Relaxed structures from a DFT study of Os on W's site at the 1/2⟨111⟩ edge dislocation in W (Im-3m)

They can include metastable forms and reference structures, such as a clean host or a free molecule. Learned potentials proposed many of the starting structures, and made any amorphous part.

The defect in the dipole's cell (OsW608), relaxed in PBEsol with the first 430 atoms held:
609
Lattice="39.8148 0 0 0.4843 31.2347 -2.5757 0 0 7.7272" pbc="T T T"
W 19.298 15.622 -1.289
W 0.711 15.689 -1.291
W 3.355 15.82 -1.294
W 16.659 15.759 -1.286
W 6.01 15.929 -1.294
W 14.012 15.882 -1.284
W 8.679 15.984 -1.291
W 11.351 15.967 -1.287
W 0.592 20.234 -1.29
W 19.429 20.182 -1.291
W 3.272 20.339 -1.292
W 16.762 20.297 -1.286
W 5.967 20.417 -1.292
W 11.377 20.444 -1.288
W 14.076 20.389 -1.286
W 8.672 20.455 -1.29
W 3.152 24.807 -1.289
W 16.925 24.777 -1.291
W 5.909 24.88 -1.291
W 8.663 24.918 -1.29
W 11.415 24.911 -1.289
W 14.168 24.861 -1.289
W 40.011 29.091 -1.287
W 3.028 29.21 -1.289
W 17.08 29.177 -1.29
W 5.849 29.31 -1.29
W 14.257 29.289 -1.29
W 8.653 29.368 -1.291
W 11.45 29.361 -1.29
W 5.374 9.097 -0.057
W 7.901 9.272 -0.063
W 0.574 0.068 -0.001
W 17.627 0.074 -0.002
W 3.426 0.197 -0.001
W 14.772 0.211 -0.003
W 6.273 0.311 -0.003
W 11.928 0.324 0
W 9.102 0.365 -0.002
W 26.237 4.12 -0.001
W 29.012 4.095 0
W 31.789 4.123 0.001
W 23.455 4.192 0
W 34.573 4.195 0
W 20.657 4.295 0.002
W 37.372 4.295 -0.003
W 0.37 4.408 -0.006
W 17.84 4.415 0.005
W 3.21 4.536 -0.01
W 14.991 4.553 0.006
W 6.105 4.687 -0.01
W 12.079 4.715 -0.001
W 9.093 4.819 0
W 23.569 8.638 -0.002
W 26.292 8.576 -0.002
W 29.019 8.553 -0.001
W 31.748 8.574 0.001
W 34.474 8.634 0.002
W 20.855 8.729 0.001
W 37.193 8.722 -0.002
W 18.154 8.838 0.008
W 39.901 8.827 -0.008
W 2.76 8.949 -0.023
W 15.489 8.968 0.026
W 10.375 9.293 0.041
W 29.024 13.022 -0.001
W 31.713 13.048 0.002
W 23.664 13.137 -0.005
W 26.338 13.055 -0.004
W 34.39 13.124 0.003
W 37.052 13.234 0.002
W 21.007 13.252 -0.003
W 18.364 13.384 -0.001
W 39.701 13.363 0
W 2.523 13.502 -0.004
W 15.731 13.528 0.002
W 5.157 13.643 -0.005
W 7.801 13.742 -0.004
W 13.098 13.666 0.002
W 10.452 13.753 0
W 18.472 17.949 0.001
W 39.592 17.923 -0.003
W 2.43 18.047 -0.005
W 5.097 18.148 -0.005
W 15.82 18.071 0.002
W 7.779 18.21 -0.003
W 10.468 18.217 0
W 13.151 18.166 0.002
W 18.644 22.481 -0.005
W 2.308 22.552 -0.002
W 5.031 22.632 -0.004
W 15.933 22.578 -0.001
W 7.758 22.681 -0.003
W 10.486 22.687 -0.001
W 13.212 22.651 0
W 18.875 26.91 -0.005
W 2.158 26.983 0
W 16.072 27.02 -0.002
W 4.952 27.076 -0.002
W 7.733 27.134 -0.003
W 10.508 27.145 -0.002
W 13.285 27.104 -0.001
W 38.972 31.217 -0.001
W 12.895 9.13 0.063
W 7.845 6.914 1.249
W 22.458 2.027 1.288
W 36.509 2.071 1.286
W 19.623 2.152 1.289
W 39.346 2.193 1.285
W 2.385 2.325 1.284
W 16.77 2.29 1.288
W 13.895 2.44 1.286
W 5.261 2.468 1.286
W 8.141 2.579 1.282
W 11.014 2.568 1.288
W 28.098 6.325 1.287
W 30.85 6.332 1.288
W 22.591 6.436 1.289
W 25.346 6.362 1.287
W 33.605 6.383 1.288
W 19.829 6.534 1.292
W 36.365 6.465 1.286
W 17.058 6.646 1.3
W 39.13 6.564 1.281
W 2.091 6.674 1.271
W 4.908 6.789 1.259
W 14.248 6.765 1.31
W 11.331 6.902 1.325
W 25.418 10.831 1.284
W 28.12 10.79 1.286
W 30.826 10.796 1.288
W 33.528 10.847 1.29
W 22.728 10.913 1.284
W 36.219 10.936 1.29
W 20.054 11.022 1.287
W 38.894 11.047 1.287
W 17.401 11.149 1.293
W 1.731 11.175 1.279
W 4.355 11.326 1.27
W 14.775 11.3 1.302
W 6.958 11.479 1.267
W 9.565 11.543 1.288
W 12.173 11.461 1.306
W 22.818 15.442 1.283
W 36.124 15.464 1.291
W 20.178 15.576 1.285
W 38.766 15.598 1.287
W 1.592 15.734 1.284
W 17.539 15.714 1.289
W 14.896 15.844 1.292
W 4.239 15.86 1.281
W 12.24 15.945 1.29
W 6.899 15.955 1.283
W 9.57 15.986 1.287
W 1.483 20.271 1.284
W 17.653 20.261 1.288
W 4.169 20.369 1.283
W 6.868 20.435 1.285
W 12.278 20.431 1.289
W 14.973 20.361 1.29
W 9.574 20.457 1.287
W 1.309 24.746 1.289
W 17.845 24.745 1.283
W 4.072 24.835 1.286
W 15.086 24.836 1.286
W 6.828 24.898 1.285
W 9.58 24.921 1.286
W 12.332 24.899 1.287
W 1.141 29.131 1.288
W 18.025 29.135 1.285
W 3.97 29.246 1.286
W 6.786 29.336 1.285
W 12.383 29.343 1.285
W 15.196 29.255 1.286
W 9.586 29.374 1.285
W 3.644 8.994 2.544
W 6.228 9.16 2.504
W 8.746 9.3 2.54
W 18.579 0.028 2.575
W 1.525 0.112 2.575
W 4.377 0.238 2.574
W 15.724 0.166 2.573
W 7.218 0.338 2.571
W 12.874 0.291 2.574
W 10.042 0.362 2.574
W 27.163 4.106 2.575
W 29.937 4.099 2.576
W 32.716 4.143 2.576
W 24.384 4.164 2.575
W 35.505 4.226 2.575
W 21.591 4.258 2.577
W 38.308 4.331 2.572
W 1.313 4.449 2.568
W 18.781 4.373 2.579
W 15.946 4.505 2.583
W 4.167 4.583 2.566
W 7.089 4.737 2.574
W 13.058 4.661 2.581
W 10.076 4.81 2.566
W 24.476 8.614 2.573
W 27.2 8.563 2.574
W 29.928 8.555 2.576
W 32.656 8.59 2.577
W 21.758 8.696 2.575
W 35.381 8.661 2.577
W 19.052 8.8 2.581
W 38.098 8.755 2.572
W 0.982 8.865 2.564
W 16.375 8.921 2.593
W 13.754 9.07 2.625
W 11.222 9.255 2.642
W 27.232 13.038 2.573
W 29.921 13.024 2.576
W 24.554 13.105 2.571
W 32.607 13.068 2.578
W 21.891 13.211 2.572
W 35.28 13.158 2.579
W 19.244 13.339 2.574
W 37.936 13.276 2.577
W 0.766 13.408 2.574
W 16.608 13.479 2.577
W 3.401 13.55 2.571
W 13.976 13.623 2.578
W 6.037 13.683 2.571
W 11.336 13.732 2.577
W 8.685 13.758 2.573
W 19.353 17.905 2.576
W 0.66 17.966 2.572
W 16.705 18.033 2.577
W 3.317 18.084 2.57
W 14.043 18.138 2.578
W 5.99 18.174 2.571
W 8.675 18.219 2.573
W 11.364 18.205 2.576
W 16.838 22.548 2.574
W 3.215 22.581 2.572
W 14.12 22.63 2.576
W 5.939 22.653 2.572
W 8.667 22.688 2.573
W 11.395 22.68 2.575
W 3.09 27.016 2.574
W 17.005 26.986 2.572
W 5.88 27.1 2.573
W 8.658 27.144 2.573
W 11.433 27.137 2.574
W 14.212 27.08 2.574
W 20.015 31.216 2.575
W 3.022 6.712 3.841
W 5.87 6.835 3.829
W 5.223 11.382 3.842
W 7.826 11.514 3.846
W 20.57 2.109 3.864
W 37.454 2.111 3.861
W 0.48 2.236 3.86
W 17.724 2.243 3.864
W 3.342 2.372 3.86
W 14.856 2.39 3.862
W 6.223 2.512 3.862
W 11.973 2.532 3.86
W 9.099 2.584 3.859
W 26.263 6.345 3.862
W 29.015 6.322 3.863
W 31.768 6.345 3.864
W 23.51 6.408 3.863
W 34.524 6.407 3.863
W 20.75 6.499 3.866
W 37.286 6.497 3.86
W 0.238 6.599 3.854
W 17.984 6.607 3.872
W 15.193 6.724 3.884
W 8.96 6.919 3.85
W 12.319 6.864 3.899
W 26.318 10.813 3.861
W 29.022 10.786 3.862
W 31.728 10.808 3.864
W 23.624 10.882 3.859
W 34.427 10.874 3.866
W 20.943 10.983 3.861
W 37.113 10.971 3.865
W 18.283 11.105 3.866
W 39.78 11.088 3.86
W 2.609 11.222 3.852
W 15.648 11.246 3.874
W 13.041 11.413 3.883
W 10.437 11.53 3.874
W 21.058 15.53 3.86
W 37.005 15.508 3.865
W 39.646 15.643 3.862
W 18.419 15.668 3.863
W 2.473 15.778 3.858
W 15.778 15.802 3.867
W 5.124 15.897 3.857
W 13.127 15.916 3.867
W 7.788 15.974 3.86
W 10.46 15.981 3.864
W 18.542 20.222 3.863
W 2.377 20.306 3.859
W 15.868 20.331 3.865
W 5.068 20.395 3.859
W 7.77 20.447 3.861
W 13.178 20.412 3.865
W 10.476 20.453 3.863
W 2.231 24.778 3.863
W 16.005 24.808 3.861
W 4.99 24.859 3.861
W 7.746 24.911 3.861
W 10.498 24.919 3.862
W 13.25 24.882 3.862
W 18.971 29.092 3.86
W 2.086 29.171 3.863
W 16.137 29.217 3.861
W 4.91 29.28 3.861
W 13.319 29.319 3.861
W 7.72 29.356 3.861
W 10.518 29.371 3.861
W 16.676 0.12 5.149
W 5.325 0.277 5.149
W 13.822 0.253 5.149
W 8.161 0.356 5.148
W 36.438 4.259 5.149
W 39.246 4.369 5.146
W 2.259 4.491 5.142
W 5.133 4.634 5.141
W 11.078 4.768 5.137
W 25.384 8.593 5.149
W 39.001 8.79 5.146
W 1.873 8.905 5.135
W 4.513 9.043 5.108
W 7.064 9.223 5.073
W 28.128 13.027 5.149
W 25.445 13.078 5.147
W 22.777 13.173 5.147
W 20.125 13.295 5.148
W 1.645 13.455 5.149
W 4.278 13.598 5.146
W 6.918 13.717 5.147
W 38.711 17.879 5.149
W 1.544 18.008 5.147
W 4.206 18.118 5.146
W 6.884 18.195 5.147
W 17.742 22.515 5.148
W 4.122 22.608 5.147
W 6.848 22.669 5.148
W 17.939 26.949 5.147
W 6.806 27.119 5.148
W 9.583 27.148 5.149
W 15.141 27.052 5.149
W 39.438 0.025 5.15
W 2.475 0.155 5.151
W 10.984 0.347 5.151
W 25.311 4.14 5.151
W 28.088 4.098 5.151
W 30.863 4.108 5.152
W 22.524 4.224 5.152
W 33.644 4.167 5.151
W 19.72 4.334 5.154
W 16.896 4.459 5.158
W 14.028 4.606 5.156
W 8.095 4.783 5.159
W 28.11 8.556 5.15
W 30.838 8.562 5.152
W 33.565 8.611 5.153
W 22.663 8.666 5.15
W 36.287 8.69 5.151
W 19.952 8.763 5.154
W 17.263 8.878 5.163
W 14.616 9.017 5.187
W 12.057 9.2 5.225
W 9.556 9.3 5.156
W 30.817 13.033 5.152
W 33.499 13.094 5.154
W 36.167 13.195 5.154
W 38.819 13.319 5.152
W 17.486 13.431 5.151
W 14.854 13.577 5.154
W 12.218 13.703 5.154
W 9.568 13.762 5.15
W 20.233 17.86 5.15
W 17.589 17.992 5.153
W 14.932 18.106 5.154
W 9.572 18.221 5.15
W 12.259 18.189 5.153
W 1.403 22.52 5.151
W 15.027 22.606 5.151
W 9.577 22.69 5.15
W 12.304 22.668 5.151
W 1.223 26.947 5.152
W 4.022 27.047 5.15
W 12.358 27.123 5.15
W 20.968 31.17 5.151
W 35.567 2.032 6.438
W 21.515 2.067 6.44
W 18.675 2.197 6.44
W 38.399 2.151 6.436
W 1.431 2.28 6.436
W 15.814 2.339 6.439
W 4.301 2.42 6.437
W 12.933 2.49 6.436
W 7.182 2.55 6.436
W 10.057 2.582 6.439
W 27.181 6.332 6.438
W 29.933 6.325 6.439
W 24.428 6.383 6.439
W 32.686 6.362 6.44
W 35.444 6.435 6.438
W 21.671 6.467 6.441
W 38.208 6.53 6.435
W 1.163 6.636 6.426
W 18.907 6.569 6.446
W 3.961 6.749 6.413
W 6.849 6.882 6.393
W 27.219 10.799 6.437
W 29.924 10.788 6.439
W 32.629 10.825 6.441
W 21.835 10.947 6.436
W 24.52 10.855 6.435
W 35.324 10.903 6.442
W 38.005 11.008 6.439
W 0.849 11.131 6.433
W 19.167 11.063 6.44
W 16.523 11.196 6.447
W 3.483 11.273 6.424
W 6.089 11.435 6.417
W 8.694 11.537 6.429
W 21.938 15.485 6.435
W 37.886 15.553 6.44
W 16.128 6.685 6.456
W 13.293 6.811 6.466
W 10.273 6.922 6.451
W 13.906 11.357 6.457
W 11.304 11.501 6.455
W 29.906 19.718 -1.274
W 27.304 19.754 -1.303
W 32.511 19.804 -1.265
W 24.694 19.89 -1.309
W 22.076 20.049 -1.298
W 35.117 19.966 -1.273
W 37.749 20.11 -1.283
W 28.221 24.302 -1.323
W 25.288 24.435 -1.32
W 34.623 24.491 -1.258
W 22.465 24.559 -1.309
W 37.432 24.605 -1.275
W 0.387 24.713 -1.284
W 19.688 24.674 -1.297
W 28.534 28.653 -1.292
W 31.407 28.688 -1.29
W 25.66 28.753 -1.287
W 34.287 28.814 -1.288
W 22.78 28.905 -1.29
W 19.919 29.048 -1.291
W 37.16 28.96 -1.287
W 31.732 24.354 -1.233
W 26.543 22.042 -0.079
W 26.383 17.547 -0.004
W 29.03 17.491 0.001
W 31.679 17.528 0.005
W 34.318 17.641 0.004
W 23.744 17.669 -0.005
W 21.112 17.813 -0.002
W 36.952 17.785 0.001
W 29.042 22.019 0.006
W 23.981 22.227 -0.037
W 34.09 22.193 0.05
W 36.727 22.335 0.016
W 21.334 22.366 -0.015
W 39.411 22.452 0.004
W 30.488 26.448 -0.019
W 27.511 26.473 0.01
W 24.565 26.639 -0.007
W 33.45 26.6 0.013
W 36.331 26.748 0.008
W 21.696 26.785 -0.01
W 39.163 26.873 0.003
W 27.61 30.896 -0.003
W 30.431 30.883 0.001
W 24.773 30.991 -0.001
W 33.267 30.961 0.001
W 21.919 31.124 0
W 36.117 31.084 -0.002
W 31.546 22.011 0.08
W 26.263 24.372 1.246
W 25.276 1.926 1.288
W 28.078 1.87 1.287
W 30.875 1.885 1.287
W 33.683 1.96 1.288
W 25.47 15.33 1.282
W 28.136 15.266 1.285
W 30.807 15.272 1.29
W 33.472 15.345 1.293
W 28.171 19.738 1.274
W 30.77 19.748 1.307
W 25.561 19.832 1.266
W 33.379 19.851 1.31
W 22.951 19.998 1.275
W 35.992 20.016 1.3
W 20.314 20.139 1.283
W 38.633 20.153 1.29
Os 29.585 24.379 1.271
W 32.7 24.388 1.328
W 23.399 24.519 1.263
W 35.572 24.529 1.311
W 20.61 24.636 1.276
W 38.356 24.643 1.297
W 29.491 28.647 1.286
W 26.622 28.711 1.288
W 32.364 28.724 1.286
W 23.735 28.857 1.285
W 35.248 28.865 1.289
W 20.869 29.002 1.285
W 38.112 29.005 1.289
W 27.387 21.99 2.508
W 24.851 22.175 2.525
W 27.263 17.517 2.572
W 29.913 17.493 2.576
W 24.623 17.623 2.571
W 32.558 17.561 2.58
W 35.197 17.688 2.58
W 21.99 17.766 2.573
W 37.832 17.832 2.576
W 29.886 22.017 2.59
W 34.965 22.243 2.61
W 22.224 22.323 2.556
W 19.545 22.443 2.569
W 37.618 22.376 2.588
W 0.499 22.487 2.578
W 28.508 26.415 2.579
W 31.482 26.493 2.568
W 25.53 26.588 2.561
W 34.413 26.648 2.58
W 22.647 26.74 2.565
W 37.28 26.792 2.583
W 19.813 26.871 2.57
W 40.101 26.911 2.578
W 28.553 30.879 2.574
W 31.375 30.901 2.577
W 25.72 30.953 2.574
W 34.215 30.999 2.576
W 22.871 31.078 2.576
W 37.068 31.128 2.574
W 32.396 22.056 2.661
W 26.43 19.789 3.843
W 23.825 19.948 3.848
W 27.236 24.337 3.809
W 24.345 24.481 3.835
W 21.535 24.598 3.848
W 26.212 1.9 3.863
W 29.009 1.868 3.864
W 31.808 1.904 3.864
W 23.399 1.99 3.864
W 34.624 1.994 3.863
W 26.358 15.302 3.859
W 29.027 15.261 3.863
W 31.696 15.289 3.867
W 23.702 15.402 3.858
W 34.357 15.382 3.869
W 29.036 19.711 3.858
W 31.636 19.766 3.883
W 34.247 19.908 3.885
W 21.196 20.095 3.856
W 36.868 20.065 3.872
W 39.519 20.194 3.864
W 30.769 24.312 3.902
W 33.681 24.447 3.894
W 36.502 24.568 3.883
W 18.767 24.71 3.857
W 39.28 24.678 3.869
W 27.577 28.676 3.861
W 30.448 28.655 3.865
W 24.697 28.805 3.861
W 33.325 28.765 3.861
W 36.202 28.912 3.864
W 21.823 28.955 3.861
W 39.062 29.048 3.865
W 28.147 17.498 5.149
W 25.503 17.583 5.148
W 22.867 17.718 5.147
W 28.232 21.953 5.101
W 25.71 22.12 5.089
W 23.109 22.277 5.123
W 20.443 22.405 5.141
W 29.489 26.407 5.146
W 26.506 26.53 5.143
W 23.599 26.693 5.14
W 20.754 26.829 5.143
W 26.666 30.918 5.148
W 35.165 31.041 5.15
W 38.019 31.171 5.15
W 30.796 17.504 5.156
W 33.438 17.599 5.155
W 36.075 17.737 5.155
W 30.705 21.965 5.214
W 33.229 22.14 5.217
W 35.839 22.291 5.178
W 38.512 22.415 5.159
W 32.476 26.542 5.158
W 35.378 26.701 5.161
W 38.222 26.834 5.157
W 29.492 30.873 5.151
W 32.32 30.925 5.153
W 23.822 31.034 5.152
W 27.145 1.882 6.44
W 29.942 1.872 6.44
W 32.746 1.931 6.439
W 24.339 1.955 6.439
W 27.247 15.28 6.436
W 29.917 15.262 6.44
W 32.584 15.315 6.444
W 24.586 15.364 6.433
W 35.24 15.421 6.443
